Relaxed crystal structures

CuCrP2S6 (P21/c), relaxed in r2SCAN+rVV10:
{"group": "P2_1/c", "cell": {"a": 5.936, "b": 10.295, "c": 13.448, "beta": 106.64}, "sites": [["Cu", "4e", 0.1789, 0.2482, 0.1393], ["Cr", "4e", 0.2514, 0.5851, 0.7492], ["P", "4e", 0.2057, 0.5858, 0.1677], ["P", "4e", 0.3115, 0.5786, 0.3359], ["S", "4e", 0.0034, 0.5604, 0.3777], ["S", "4e", 0.0225, 0.5711, 0.8745], ["S", "4e", 0.0228, 0.7477, 0.6298], ["S", "4e", 0.4667, 0.7418, 0.8802], ["S", "4e", 0.4856, 0.5807, 0.6267], ["S", "4e", 0.4903, 0.0719, 0.3695]]}

CuCrTiS4 (P4122), relaxed in r2SCAN+rVV10:
{"group": "P4_122", "cell": {"a": 6.995, "c": 9.912}, "sites": [["Ti", "4a", 0, 0.2489, 0], ["Cr", "4b", 0.5, 0.2461, 0], ["Cu", "4c", 0.2573, 0.2573, 0.375], ["S", "8d", 0.9933, 0.7489, 0.2549], ["S", "8d", 0.516, 0.2526, 0.242]]}

Cu3CrS3 (R-3), relaxed in r2SCAN+rVV10:
{"group": "R-3", "cell": {"a": 6.381, "c": 18.119}, "sites": [["Cr", "6c", 0, 0, 0.335], ["S", "18f", 0.3574, 0.0067, 0.0752], ["Cu", "18f", 0.353, 0.0126, 0.2064]]}

CuCrS2 (P3m1), relaxed in r2SCAN+rVV10:
{"group": "P3m1", "cell": {"a": 3.53, "c": 5.993}, "sites": [["Cr", "1a", 0, 0, 0], ["Cu", "1b", "1/3", "2/3", 0.4276], ["S", "1b", "1/3", "2/3", 0.7934], ["S", "1c", "2/3", "1/3", 0.2365]]}

CuCrS2 (P63mc), relaxed in r2SCAN+rVV10:
{"group": "P6_3mc", "cell": {"a": 3.529, "c": 11.986}, "sites": [["Cr", "2b", "1/3", "2/3", 0], ["Cu", "2a", 0, 0, 0.2134], ["S", "2a", 0, 0, 0.3963], ["S", "2b", "1/3", "2/3", 0.6181]]}

CuCrS2 (P21/m), relaxed in r2SCAN+rVV10:
{"group": "P2_1/m", "cell": {"a": 5.959, "b": 3.526, "c": 6.373, "beta": 106.08}, "sites": [["Cr", "2e", 0.7273, 0.25, -0.0111], ["Cu", "2e", 0.848, 0.25, 0.4372], ["S", "2e", 0.0248, 0.25, 0.7935], ["S", "2e", 0.4784, 0.25, 0.2298]]}

PbCuCrS3 (Cmcm), relaxed in r2SCAN+rVV10:
{"group": "Cmcm", "cell": {"a": 3.707, "b": 12.589, "c": 9.413}, "sites": [["Pb", "4c", 0, 0.7443, 0.25], ["Cr", "4a", 0, 0, 0], ["Cu", "4c", 0, 0.4574, 0.25], ["S", "8f", 0, 0.3725, 0.0398], ["S", "4c", 0, 0.0659, 0.25]]}

PbCuCrS3 (Pnma), relaxed in r2SCAN+rVV10:
{"group": "Pnma", "cell": {"a": 12.671, "b": 3.7, "c": 9.59}, "sites": [["Pb", "4c", 0.2271, 0.25, 0.4682], ["Cr", "4c", 0.0137, 0.25, 0.1584], ["Cu", "4c", 0.9892, 0.25, 0.5886], ["S", "4c", 0.0919, 0.25, 0.9342], ["S", "4c", 0.869, 0.25, 0.7675], ["S", "4c", 0.9013, 0.25, 0.3677]]}

CuCrSnS3 (Pnma), relaxed in r2SCAN+rVV10:
{"group": "Pnma", "cell": {"a": 12.434, "b": 3.683, "c": 9.783}, "sites": [["Sn", "4c", 0.234, 0.25, 0.5131], ["Cr", "4c", 0.014, 0.25, 0.1531], ["Cu", "4c", 0.9809, 0.25, 0.5845], ["S", "4c", 0.0963, 0.25, 0.9346], ["S", "4c", 0.8697, 0.25, 0.7697], ["S", "4c", 0.9036, 0.25, 0.3648]]}

CuCrS2 (P63mc), relaxed in r2SCAN+rVV10:
{"group": "P6_3mc", "cell": {"a": 3.497, "c": 12.198}, "sites": [["Cr", "2b", "1/3", "2/3", 0], ["Cu", "2b", "1/3", "2/3", 0.2201], ["S", "2b", "1/3", "2/3", 0.3988], ["S", "2a", 0, 0, 0.1191]]}

CuCrS2 (R-3m), relaxed in r2SCAN+rVV10:
{"group": "R-3m", "cell": {"a": 3.517, "c": 20.382}, "sites": [["Cu", "3a", 0, 0, 0], ["Cr", "3b", 0, 0, 0.5], ["S", "6c", 0, 0, 0.1041]]}
